Relaxed structures from a DFT study of a free-standing (110) film of 7 cation layers cut from rock salt (Fm-3m) GaN; bare

They can include metastable forms, forms that only their symmetry keeps from distorting, and reference structures, such as a clean host or a free molecule. Many lattices were held, and may come from another functional. Learned potentials proposed many of the starting structures, and made any amorphous part.

A film (7 Ga and 7 N atoms), relaxed in r2SCAN+rVV10:
14
Lattice="2.9824 0 0 0 4.2178 0 0 0 24" pbc="T T F"
N 2.071 3.853 7.004
Ga 0.579 2.839 7.284
Ga 2.067 0.512 8.715
N 0.571 1.705 8.796
N 1.689 4.08 10.522
Ga 1.271 2.224 10.58
Ga 0.193 0.115 11.773
N 2.75 1.967 11.82
Ga 2.34 2.613 13.59
N 0.855 3.819 13.568
Ga 0.842 0.525 15.263
N 2.333 1.671 15.251
Ga 2.336 2.838 16.761
N 0.844 3.855 16.996

A film (7 Ga and 7 N atoms), relaxed in r2SCAN+rVV10 with its symmetry held:
14
Lattice="2.9824 0 0 0 4.2178 0 0 0 22.8" pbc="T T F"
N 1.491 0 7.016
Ga 1.491 2.109 7.015
Ga 0 0 8.32
N 0 2.109 8.378
N 1.491 0 9.926
Ga 1.491 2.109 9.937
Ga 0 0 11.4
N 0 2.109 11.4
N 1.491 0 12.874
Ga 1.491 2.109 12.863
N 0 2.109 14.422
Ga 0 0 14.48
N 1.491 0 15.784
Ga 1.491 2.109 15.785
